Relaxed structures: amorphous SiO2/HfO2 with an oxide layer of 75% Gd and 25% Ti

Each slab has the added oxide between SiO2 below and HfO2 above. Learned potentials melted, quenched and relaxed it. DFT then relaxed only its middle, for up to 12 steps.

A slab (Gd6Hf24O109Si24Ti2), relaxed in r2SCAN:
165
Lattice="10.5 0 0 0 10.5 0 0 0 29" pbc="T T F"
O 7.79 6.24 5.239
O 10.41 6.859 5.23
O 4.939 6.402 5.291
O 6.233 4.165 5.465
O 9.533 4.225 5.57
O 2.525 7.428 5.614
O 0.733 9.463 5.601
O 2.498 0.951 5.78
Si 6.339 5.727 5.795
Si 9.263 5.832 5.822
O 10.414 1.648 5.886
O 7.831 2.153 5.861
O 5.089 1.95 6.024
Si 0.988 7.881 5.95
Si 1.001 0.464 6.228
Si 6.422 2.822 6.332
Si 9.294 2.764 6.295
Si 3.802 6.824 6.407
Si 3.625 1.691 6.691
O 2.949 3.075 7.178
O 3.467 5.588 7.44
O 6.349 5.993 7.401
O 9.305 6.053 7.446
O 4.55 7.909 7.372
O 0.857 7.606 7.552
O 0.977 0.293 7.833
O 1.061 4.887 7.789
O 3.947 0.714 7.925
O 9.174 3.035 7.919
O 6.599 3.22 7.919
O 7.126 8.416 7.876
Si 2.572 4.368 8.052
Si 5.906 7.375 8.107
Si 0.24 6.236 8.182
O 9.079 9.995 8.565
O 6.504 0.295 8.669
Si 7.905 3.385 8.896
Si 7.565 9.588 8.895
Si 10.486 0.12 9.107
Si 4.938 0.482 9.17
O 2.958 4.12 9.592
O 8.029 4.841 9.655
O 5.678 7.231 9.698
O 0.326 6.295 9.772
O 10.224 1.464 10.031
O 4.365 9.719 10.06
O 4.905 1.711 10.222
O 7.682 2.389 10.161
O 0.873 9.948 10.34
O 7.495 9.026 10.412
O 2.131 1.852 10.748
Si 2.587 3.377 10.977
Si 6.497 7.863 10.954
Si 0.835 0.917 11.16
Si 8.02 5.267 11.239
Si 0.507 5.665 11.232
O 1.353 4.282 11.561
O 7.327 6.661 11.581
Si 4.242 9.441 11.664
Si 4.751 1.798 11.844
Si 7.605 2.534 11.773
O 9.538 5.331 11.765
O 3.884 3.196 11.999
O 7.207 4.135 12.085
O 5.551 8.568 12.061
O 1.225 6.732 12.169
O 2.984 8.62 12.295
O 4.107 0.398 12.409
O 6.266 1.834 12.424
O 3.841 5.994 12.427
O 8.86 1.992 12.524
O 0.753 0.88 12.743
Si 2.73 7.053 12.8
Gd 5.103 4.812 13.939
Ti 10.143 2.234 13.986
O 9.46 4.003 14.16
O 2.28 7.045 14.343
Gd 0.991 5.026 14.421
O 7.834 6.619 14.396
Gd 2.026 9.852 14.414
O 4.726 2.605 14.592
O 1.39 2.847 14.608
O 5.187 6.75 15.127
O 0.167 9.533 15.064
O 9.182 1.433 15.212
O 3.202 4.791 15.227
Gd 6.794 1.556 15.322
Ti 8.345 5.222 15.375
O 6.699 9.873 15.451
O 6.773 4.152 15.573
Hf 6.771 7.88 15.754
Hf 3.212 2.793 15.902
O 2.749 0.839 15.99
O 10.112 5.543 16.019
O 3.173 8.675 15.969
Hf 3.393 6.673 16.2
O 7.557 6.272 16.878
Gd 9.844 10.321 16.859
O 7.821 1.172 17.303
O 4.764 3.203 17.288
O 8.188 8.757 17.34
O 1.516 3.289 17.354
O 1.795 6.153 17.395
O 5.498 8.405 17.364
O 5.025 0.603 17.482
Hf 3.243 9.975 17.506
O 8.514 3.921 17.666
Hf 6.395 4.706 17.698
O 4.64 5.926 17.724
O 1.304 9.644 17.733
Hf 0.101 4.773 17.805
Hf 6.662 10.129 17.987
O 10.14 1.287 18.638
O 9.959 6.3 18.842
Gd 1.22 7.792 18.89
O 3.012 0.97 18.951
Hf 4.801 2.111 19.043
Hf 8.405 2.312 18.953
Hf 8.388 7.478 19.005
Hf 1.452 2.214 19.09
Hf 5.127 7.359 19.068
O 6.751 6.158 19.221
O 3.398 8.559 19.18
O 6.495 3.513 19.343
O 6.633 1.012 19.461
O 10.291 3.613 19.524
O 9.855 8.809 19.534
O 3.155 3.398 19.593
O 6.654 8.754 19.552
O 1.382 2.343 21.145
O 4.88 2.341 21.145
O 8.381 2.342 21.147
O 1.379 7.592 21.147
O 4.882 7.592 21.149
O 8.381 7.592 21.149
O 1.385 4.867 21.339
O 4.881 4.867 21.342
O 8.382 4.865 21.345
O 1.382 10.117 21.341
O 4.884 10.117 21.341
O 8.381 10.116 21.346
Hf 3.132 3.753 21.63
Hf 6.631 3.754 21.63
Hf 10.133 3.753 21.63
Hf 3.132 9.004 21.63
Hf 6.632 9.003 21.635
Hf 10.132 9.003 21.633
Hf 1.383 1.089 22.729
Hf 4.883 1.088 22.729
Hf 8.382 1.088 22.73
Hf 1.384 6.337 22.729
Hf 4.881 6.338 22.731
Hf 8.383 6.338 22.731
O 3.132 2.381 23.102
O 6.628 2.38 23.101
O 10.133 2.379 23.1
O 3.128 7.631 23.1
O 6.631 7.63 23.106
O 10.132 7.628 23.103
O 3.133 5.19 23.158
O 6.63 5.191 23.155
O 10.135 5.188 23.154
O 3.133 10.441 23.155
O 6.631 10.441 23.16
O 10.133 10.44 23.156

A slab (Gd6Hf24O109Si24Ti2), relaxed in r2SCAN:
165
Lattice="10.5 0 0 0 10.5 0 0 0 29" pbc="T T F"
O 7.074 5.351 5.194
O 8.519 3.264 5.265
O 4.987 6.878 5.354
O 9.658 9.838 5.386
O 0.181 1.954 5.534
O 0.359 4.674 5.546
O 5.812 2.971 5.632
O 2.232 6.563 5.624
O 10.15 7.222 5.557
O 7.643 7.976 5.635
O 3.707 4.437 5.669
Si 6.57 6.749 5.845
Si 7.146 3.866 5.863
Si 9.993 3.36 5.957
Si 3.713 6.039 6.017
Si 0.732 6.16 6.125
Si 9.18 8.419 6.061
Si 0.029 0.477 6.185
O 3.584 1.677 6.277
Si 4.358 3.107 6.366
O 1.559 10.446 6.394
Si 2.772 0.63 7.236
O 6.54 6.491 7.433
O 7.267 3.893 7.487
O 9.779 0.637 7.63
O 9.819 3.483 7.568
O 3.912 6.239 7.621
O 9.44 8.628 7.68
O 0.684 6.24 7.756
O 3.672 9.899 7.837
O 4.418 3.445 7.936
Si 8.556 4.02 8.442
Si 5.299 6.483 8.445
O 2.139 1.494 8.464
Si 9.726 9.904 8.706
O 8.817 5.601 8.765
Si 10.362 6.018 9.12
O 5.114 7.947 9.099
Si 4.275 9.326 9.284
Si 4.947 3.699 9.442
O 5.427 5.275 9.519
O 0.664 10.053 9.508
O 8.539 10.134 9.733
Si 1.38 0.979 9.779
O 8.457 3.278 9.86
O 0.607 4.761 9.874
O 6.035 2.685 9.979
O 5.191 10.375 10.029
O 0.287 2.108 10.179
O 10.333 7.215 10.213
O 3.614 3.505 10.382
O 3.047 9.001 10.352
Gd 6.967 0.802 10.612
Si 0.48 3.535 10.874
O 2.465 1.106 11.003
Si 8.15 3.641 11.42
Si 3.093 2.525 11.534
Si 10.447 7.463 11.823
O 9.755 3.771 11.941
O 7.449 4.963 11.921
Si 2.661 8.769 11.884
O 1.704 3.403 11.996
O 1.06 8.64 12.059
O 7.737 2.292 12.185
O 3.546 7.496 12.406
O 8.986 7.941 12.434
O 0.49 6.207 12.646
O 4.045 2.34 12.794
O 7.379 10.36 13.042
O 2.983 9.905 13.1
Ti 7.641 8.676 13.427
O 6.006 7.722 13.519
Si 4.461 7.152 13.688
Gd 0.454 4.463 13.795
O 4.783 5.583 13.914
Gd 7.052 5.401 13.95
Gd 7.915 1.733 14.276
Gd 4.162 3.551 14.546
O 6.587 3.428 14.581
Ti 2.737 0.065 14.72
O 2.244 1.871 14.766
O 9.253 5.437 14.831
O 10.1 2.269 14.949
O 3.615 7.655 15.007
O 2.199 4.963 15.092
O 8.183 8.39 15.176
O 1.062 0.027 15.774
Si 0.892 1.734 15.755
O 6.825 0.573 15.928
O 4.177 10.318 15.873
Hf 2.283 6.655 16.082
Hf 9.063 6.892 16.119
O 0.569 7.659 16.115
O 4.68 2.359 16.261
Si 5.32 0.94 16.366
O 7.295 5.919 16.676
O 1.167 2.568 17.126
Hf 0.599 9.266 17.63
O 2.679 7.995 17.678
O 9.204 8.244 17.745
O 9.66 0.253 17.83
O 2.071 5.503 17.818
O 9.606 5.691 17.895
O 5.66 8.331 17.918
Gd 7.522 9.711 17.871
O 5.422 0.506 17.979
Hf 7.71 4.557 18.045
O 2.235 0.004 18.109
O 9.179 3.186 18.276
Hf 0.549 4.199 18.318
Hf 3.991 9.442 18.338
O 6.429 3.213 18.51
O 3.764 2.762 19.342
O 0.67 8.074 19.316
Hf 9.492 1.489 19.418
Hf 2.434 6.763 19.442
Hf 2.261 1.509 19.486
Hf 5.479 1.883 19.519
Hf 5.792 7.132 19.549
Hf 9.369 7.095 19.471
O 0.724 2.833 19.724
O 7.596 8.133 19.708
O 7.609 0.675 19.75
O 7.534 5.589 19.757
O 4.184 5.725 19.874
O 4.013 8.184 19.867
O 0.537 0.321 20.02
O 4.021 0.29 19.987
O 0.615 5.57 19.961
O 2.326 1.533 21.573
O 5.831 1.53 21.573
O 9.328 1.533 21.576
O 2.325 6.784 21.575
O 5.83 6.78 21.57
O 9.331 6.781 21.57
O 2.329 4.254 21.77
O 5.829 4.253 21.763
O 9.33 4.253 21.772
O 2.328 9.505 21.772
O 5.83 9.502 21.766
O 9.328 9.504 21.767
Hf 0.577 0.12 22.059
Hf 4.08 0.117 22.055
Hf 7.579 0.119 22.057
Hf 0.579 5.369 22.058
Hf 4.079 5.368 22.054
Hf 7.58 5.367 22.053
Hf 2.329 2.781 23.159
Hf 5.829 2.782 23.156
Hf 9.328 2.782 23.162
Hf 2.328 8.032 23.16
Hf 5.829 8.03 23.156
Hf 9.328 8.031 23.156
O 0.579 1.487 23.534
O 4.078 1.485 23.528
O 7.579 1.487 23.532
O 0.577 6.737 23.533
O 4.081 6.734 23.529
O 7.58 6.736 23.526
O 0.579 3.93 23.586
O 4.08 3.927 23.581
O 7.575 3.93 23.583
O 0.576 9.179 23.584
O 4.08 9.176 23.582
O 7.578 9.178 23.583

A slab (Gd6Hf24O109Si24Ti2), relaxed in r2SCAN:
165
Lattice="10.5 0 0 0 10.5 0 0 0 29" pbc="T T F"
O 1.726 0.815 5.222
O 8.563 4.352 5.276
O 9.904 9.843 5.343
O 4.494 1.259 5.421
O 8.873 7.211 5.355
O 7.326 1.817 5.546
O 9.898 2.016 5.58
O 2.766 3.223 5.603
O 5.592 3.574 5.827
Si 0.227 0.651 5.884
Si 2.967 1.622 5.914
Si 8.208 5.837 5.932
O 6.58 5.995 5.884
Si 8.563 2.838 5.961
Si 5.797 2.002 6.089
O 1.761 5.754 6.108
Si 9.53 8.482 6.171
Si 2.728 4.519 6.557
Si 5.654 4.928 6.693
O 0.451 7.987 6.725
O 4.114 5.325 6.818
Si 1.43 6.865 7.259
O 8.553 8.902 7.384
O 0.432 0.506 7.5
O 2.876 1.287 7.509
O 8.64 5.703 7.503
O 8.455 3.114 7.575
O 5.712 1.647 7.66
O 2.737 7.598 7.889
O 2.188 3.916 7.972
O 6.353 4.644 8.139
Si 7.969 4.474 8.349
Si 1.719 0.686 8.483
O 0.811 6.047 8.511
O 6.681 10.021 8.802
Si 6.552 1.079 8.885
Si 8.082 9.222 8.882
O 5.069 7.42 9.102
Si 1.73 4.9 9.212
Si 3.482 7.215 9.309
O 2.118 9.893 9.289
O 1.382 1.794 9.57
O 9.061 10.296 9.592
O 3.065 5.686 9.685
O 7.668 7.884 9.656
O 8.442 4.455 9.848
O 7.238 1.583 10.212
Si 6.22 7.329 10.265
O 0.924 4.142 10.39
O 3.059 8.088 10.623
Si 8.696 0.811 10.843
Si 0.71 2.578 10.777
O 6.371 5.881 10.827
O 9.671 2.081 10.916
Si 2.292 9.493 10.855
O 5.807 8.325 11.483
O 3.109 0.183 11.649
O 0.884 9.277 11.585
Gd 8.162 5.328 11.866
O 1.45 2.199 12.13
O 8.675 10.378 12.142
O 3.459 4.983 12.271
O 9.365 7.24 12.276
Ti 9.88 8.871 12.577
Si 2.636 1.325 12.771
O 5.981 3.931 12.924
O 3.827 2.412 13.096
Si 5.694 7.951 13.054
Si 4.367 3.939 13.155
O 4.114 7.413 13.388
O 8.544 3.634 13.46
Si 3.234 6.013 13.56
O 6.731 6.88 13.615
O 5.7 9.344 13.859
Si 7.039 3.302 14.037
O 2.216 0.493 14.074
O 1.78 6.321 14.075
O 6.789 1.758 14.162
O 10.48 8.93 14.299
O 4.141 4.934 14.527
O 0.374 2.455 14.821
Gd 3.601 9.339 14.846
Gd 6.645 0.093 15.437
Ti 9.447 3.107 15.441
O 7.035 4.155 15.402
Gd 0.422 0.271 15.521
Gd 0.396 7.012 15.63
Gd 6.331 6.218 15.666
O 8.453 7.937 15.919
O 4.539 0.549 16.021
O 8.844 1.132 16
O 9.7 4.877 16.101
O 4.932 8.098 16.161
O 2.163 8.361 16.255
O 1.746 0.358 17.289
O 4.91 5.971 17.519
O 10.054 2.763 17.573
O 4.882 2.944 17.61
Hf 3.652 7.795 17.62
Hf 3.672 1.199 17.691
O 2.358 2.929 17.683
O 2.321 6.064 17.655
O 7.532 6.206 17.685
O 7.18 9.909 17.665
O 7.652 2.878 17.835
Hf 8.522 8.182 17.775
O 9.91 9.672 17.909
Hf 8.868 4.57 17.993
O 10.104 6.891 18.013
Hf 8.807 1.111 18.114
Hf 3.652 4.466 18.116
O 3.957 9.716 18.275
Hf 1.161 10.069 19.046
Hf 0.981 2.806 19.139
Hf 6.188 2.809 19.216
Hf 1.074 6.25 19.212
Hf 6.171 6.211 19.243
O 5.072 1.106 19.271
O 10.347 4.58 19.321
O 4.965 7.836 19.341
Hf 5.843 9.726 19.262
O 10.329 1.109 19.46
O 1.93 8.133 19.465
O 5.015 4.529 19.614
O 7.514 8.072 19.613
O 2.351 1.143 19.661
O 7.546 1.099 19.703
O 2.322 4.552 19.706
O 7.586 4.613 19.703
O 1.141 2.834 21.308
O 6.391 2.834 21.314
O 1.139 6.336 21.31
O 6.389 6.337 21.315
O 1.139 9.834 21.309
O 6.388 9.835 21.315
O 3.67 2.835 21.508
O 8.918 2.836 21.512
O 3.668 6.335 21.509
O 8.916 6.338 21.512
O 3.667 9.836 21.509
O 8.916 9.836 21.512
Hf 2.556 1.086 21.792
Hf 7.805 1.086 21.8
Hf 2.557 4.584 21.793
Hf 7.807 4.586 21.798
Hf 2.555 8.085 21.793
Hf 7.803 8.087 21.802
Hf 5.142 2.834 22.898
Hf 10.394 2.835 22.896
Hf 5.14 6.334 22.899
Hf 10.392 6.336 22.896
Hf 5.139 9.835 22.899
Hf 10.392 9.835 22.896
O 1.187 1.086 23.264
O 3.995 1.086 23.322
O 6.436 1.085 23.271
O 9.247 1.086 23.325
O 1.188 4.583 23.264
O 3.996 4.585 23.323
O 6.436 4.585 23.269
O 9.248 4.588 23.324
O 1.187 8.086 23.267
O 3.994 8.085 23.321
O 6.435 8.085 23.274
O 9.247 8.087 23.325

A slab (Gd6Hf24O109Si24Ti2), relaxed in r2SCAN:
165
Lattice="10.5 0 0 0 10.5 0 0 0 29" pbc="T T F"
O 9.453 1.031 5.316
O 2.692 1.472 5.328
O 0.976 9.902 5.308
O 9.105 8.671 5.514
O 3.424 9.337 5.501
O 3.265 4.152 5.55
O 4.354 6.725 5.574
O 8.498 3.562 5.697
Si 9.963 10.041 5.827
O 0.69 3.065 5.946
Si 2.359 10.477 5.923
O 5.934 4.643 5.986
O 8.193 6.123 6.041
Si 9.647 2.476 6.111
Si 2.338 2.895 6.078
Si 4.397 5.188 6.189
Si 4.208 8.184 6.321
Si 7.524 4.675 6.426
Si 8.807 7.499 6.647
O 5.645 8.907 6.599
O 9.979 10.101 7.449
O 10.143 7.243 7.511
O 2.252 0.192 7.555
O 2.799 2.696 7.635
O 9.347 2.107 7.674
O 3.351 7.867 7.674
O 7.481 0.161 7.801
O 3.961 5.355 7.757
O 7.769 8.031 7.754
Si 6.704 9.219 7.784
O 7.533 4.379 8.012
Si 9.003 0.622 8.231
Si 2.952 1.328 8.499
Si 3.072 6.487 8.509
O 1.5 6.109 8.643
O 4.458 0.77 8.763
Si 10.43 6.678 8.959
O 5.762 2.913 9.141
O 9.675 5.309 9.33
Si 6.946 3.933 9.426
O 6.681 8.849 9.493
O 9.647 0.751 9.752
O 1.984 1.21 9.819
Si 5.367 1.539 9.917
O 9.562 7.807 9.86
O 3.721 6.625 9.962
O 0.347 3.106 10.058
O 8.224 3.307 10.283
O 6.366 5.12 10.345
O 6.672 0.848 10.429
Si 0.526 1.536 10.441
Si 9.67 4.124 10.4
Si 8.027 8.346 10.37
O 4.411 1.922 11.189
O 7.633 7.101 11.415
O 8.376 9.461 11.49
Si 3.607 6.47 11.564
Si 6.498 5.96 11.698
Gd 8.266 1.142 11.812
O 9.696 4.685 11.882
O 3.471 4.864 11.941
O 0.213 1.31 11.994
O 5.155 6.794 12.107
O 2.482 7.394 12.15
Si 4.866 1.857 12.747
O 6.38 2.404 12.959
O 6.843 5.228 13.108
O 4.697 0.309 13.254
O 1.334 4.417 13.316
Si 10.364 5.14 13.316
O 10.434 6.76 13.334
Si 2.95 4.294 13.37
Gd 8.796 8.251 13.367
O 3.678 2.74 13.596
O 10.254 9.714 13.784
O 8.801 1.943 13.898
Gd 1.671 8.462 13.867
O 6.373 8.809 13.919
Ti 7.704 3.535 14.166
Si 4.952 9.549 14.309
Hf 0.155 1.095 14.393
O 9.344 4.5 14.408
Ti 6.308 6.879 14.366
O 3.858 8.358 14.424
O 2.109 0.178 14.622
O 3.529 5.162 14.584
O 7.919 6.958 14.912
O 1.436 2.641 15.207
Hf 3.061 1.572 15.592
O 6.814 3.622 15.639
O 1.496 7.256 15.736
O 4.956 10.412 15.71
O 5.472 6.871 15.896
Hf 3.391 6.542 16.034
O 10.177 0.602 16.201
O 4.557 2.134 17.038
Gd 0.808 3.589 17.257
O 2.061 1.494 17.367
O 2.14 5.503 17.428
O 3.808 8.001 17.398
Hf 5.764 0.189 17.538
O 4.493 5.317 17.453
O 10.067 5.315 17.54
O 7.032 1.748 17.616
Hf 0.682 7.002 17.645
O 6.703 8.875 17.645
Hf 5.958 3.671 17.7
O 6.932 5.448 17.701
O 1.335 8.985 17.785
Hf 0.495 0.291 17.979
Hf 5.671 7.031 18.017
O 10.009 2.303 18.468
O 9.451 7.616 18.558
O 4.302 10.315 18.778
Gd 8.547 5.487 19.075
Hf 2.953 8.765 19.11
O 9.368 10.403 19.062
Hf 8.276 1.72 19.201
Gd 3.347 1.865 19.154
Hf 3.265 5.253 19.194
Hf 8.076 8.875 19.199
O 4.625 3.703 19.299
O 7.293 3.514 19.482
O 1.881 3.694 19.474
O 1.695 7.016 19.518
O 6.91 0.124 19.64
O 4.33 7.024 19.559
O 1.791 0.081 19.686
O 7.017 7.162 19.667
O 2.934 1.837 21.291
O 8.185 1.836 21.292
O 2.934 5.33 21.289
O 8.183 5.333 21.293
O 2.932 8.836 21.286
O 8.182 8.834 21.291
O 0.406 1.839 21.487
O 5.656 1.832 21.48
O 0.404 5.335 21.485
O 5.655 5.328 21.485
O 0.404 8.836 21.486
O 5.654 8.83 21.483
Hf 1.52 0.087 21.773
Hf 6.771 0.082 21.773
Hf 1.524 3.587 21.775
Hf 6.774 3.581 21.773
Hf 1.519 7.085 21.77
Hf 6.77 7.08 21.774
Hf 4.188 1.83 22.874
Hf 9.437 1.836 22.878
Hf 4.185 5.328 22.874
Hf 9.436 5.333 22.877
Hf 4.183 8.83 22.871
Hf 9.433 8.834 22.877
O 2.89 0.082 23.246
O 8.14 0.084 23.248
O 2.893 3.585 23.25
O 2.889 7.085 23.242
O 8.138 7.087 23.249
O 0.081 0.086 23.298
O 5.332 0.081 23.296
O 0.085 3.587 23.303
O 5.335 3.577 23.299
O 8.142 3.584 23.25
O 0.081 7.083 23.299
O 5.33 7.079 23.298

A slab (Gd6Hf24O109Si24Ti2), relaxed in r2SCAN:
165
Lattice="10.5 0 0 0 10.5 0 0 0 29" pbc="T T F"
O 9.097 1.572 5.1
O 8.231 4.339 5.189
O 7.171 6.848 5.191
O 8.261 9.441 5.246
O 0.413 10.182 5.49
Si 9.341 0.075 5.751
O 3.192 10.084 5.841
Si 8.939 3.014 5.892
O 5.529 4.785 5.861
Si 7.1 5.345 5.871
Si 7.196 8.347 5.878
O 5.653 8.899 5.896
O 5.599 0.946 6.075
O 2.897 3.779 6.314
O 10.487 3.394 6.403
Si 4.717 10.113 6.461
Si 1.708 10.411 6.473
O 1.726 1.472 6.912
O 7.702 2.66 6.916
Si 4.393 4.19 6.919
Si 1.526 3.075 6.977
Si 6.295 1.896 7.213
O 9.164 0.213 7.369
O 7.541 5.536 7.43
O 7.702 8.119 7.408
O 5.116 2.912 7.615
O 1.435 9.415 7.73
O 4.487 10.1 8.07
O 4.138 5.215 8.152
O 6.744 0.899 8.404
Si 7.386 6.855 8.374
O 1.603 3.578 8.51
Si 8.28 0.438 8.69
O 5.848 6.997 8.873
O 9.055 1.732 9.271
Si 1.58 9.304 9.339
Si 4.678 6.019 9.412
O 8.349 6.799 9.668
Si 4.28 10.31 9.654
O 0.999 0.228 9.898
O 9.892 4.058 9.916
O 1.041 7.888 9.934
O 3.082 9.275 9.948
O 3.539 1.228 10.043
O 7.299 3.587 10.027
Si 0.988 3.912 9.954
O 8.103 9.935 9.968
O 3.517 6.875 10.072
Si 8.78 2.94 10.283
O 1.539 5.308 10.465
O 5.144 4.982 10.552
O 5.523 9.974 10.611
Si 2.043 1.19 10.727
Si 2.033 6.805 10.682
O 1.491 2.695 10.92
Si 6.488 4.365 11.181
Si 7.03 9.731 11.213
Si 8.17 6.888 11.302
O 7.221 8.172 11.614
O 8.878 2.495 11.797
O 7.36 5.569 11.8
O 9.532 6.939 12.15
O 2.141 0.506 12.19
O 2.128 7.029 12.296
O 6.057 3.372 12.377
O 7.097 0.11 12.592
O 0.455 9.113 13.275
Si 1.147 0.044 13.409
Hf 0.473 7.109 13.482
O 4.318 1.721 13.568
Gd 8.504 1.65 13.628
O 0.827 4.901 13.566
O 0.162 1.286 13.702
Si 5.113 3.112 13.662
O 3.961 4.226 13.901
Gd 3.65 6.441 14.128
O 5.14 8.044 14.143
Gd 5.146 10.242 14.207
O 8.716 3.943 14.319
Gd 2.274 2.545 14.498
O 2.233 0.14 14.649
Si 10.218 4.541 14.67
O 6.231 2.957 14.886
O 1.886 7.411 14.956
O 6.754 5.963 15.127
O 9.93 6.049 15.308
Ti 7.295 4.358 15.54
O 6.969 9.655 15.525
O 0.35 3.383 15.637
Hf 6.106 7.747 15.93
O 9.979 9.54 15.949
O 8.681 1.498 16.245
Gd 1.658 9.163 16.219
O 4.34 9.619 16.228
O 3.505 2.527 16.258
O 4.431 6.464 16.286
Ti 8.477 10.15 16.565
O 8.44 4.386 17.004
O 7.972 7.581 17.016
Hf 9.532 6.269 17.339
Hf 9.893 2.72 17.384
O 0.691 1.237 17.637
O 5.916 4.363 17.655
O 0.44 7.655 17.713
O 5.883 1.056 17.767
Hf 4.567 2.686 17.808
O 0.313 4.593 17.925
O 5.488 8.008 17.986
Hf 4.575 9.939 18.131
Hf 4.55 5.976 18.201
O 2.623 9.376 18.403
O 8.214 10.096 18.478
O 3.444 4.2 18.583
O 3.539 1.216 18.826
O 8.437 2.646 18.983
O 8.463 5.998 19.098
O 2.884 6.57 19.076
Gd 7.346 8.004 19.223
Hf 1.637 0.898 19.313
Hf 7.263 4.402 19.255
Hf 7.13 1.074 19.372
Hf 1.651 4.657 19.378
Hf 1.458 7.968 19.384
O 0.911 2.76 19.841
O 5.938 2.771 19.842
O 5.885 6.042 19.776
O 5.868 9.881 19.848
O 0.586 9.761 19.928
O 0.539 6.248 19.978
O 1.847 0.995 21.5
O 7.099 1.002 21.507
O 1.849 4.498 21.501
O 7.099 4.492 21.507
O 1.848 7.996 21.505
O 7.098 7.997 21.506
O 4.571 0.998 21.696
O 9.82 0.996 21.695
O 4.571 4.496 21.699
O 9.821 4.498 21.698
O 4.572 7.996 21.7
O 9.82 7.997 21.699
Hf 0.435 2.747 21.982
Hf 5.688 2.747 21.992
Hf 0.436 6.248 21.988
Hf 5.685 6.246 21.989
Hf 0.436 9.747 21.986
Hf 5.686 9.748 21.987
Hf 3.099 0.995 23.085
Hf 8.351 0.996 23.09
Hf 3.099 4.495 23.088
Hf 8.351 4.495 23.091
Hf 3.1 7.995 23.089
Hf 8.35 7.996 23.09
O 1.805 2.747 23.455
O 4.246 2.744 23.514
O 7.056 2.75 23.47
O 9.499 2.745 23.511
O 1.805 6.247 23.462
O 4.247 6.245 23.514
O 7.056 6.248 23.462
O 9.498 6.246 23.513
O 4.246 9.746 23.511
O 9.498 9.747 23.514
O 1.805 9.751 23.46
O 7.056 9.75 23.46
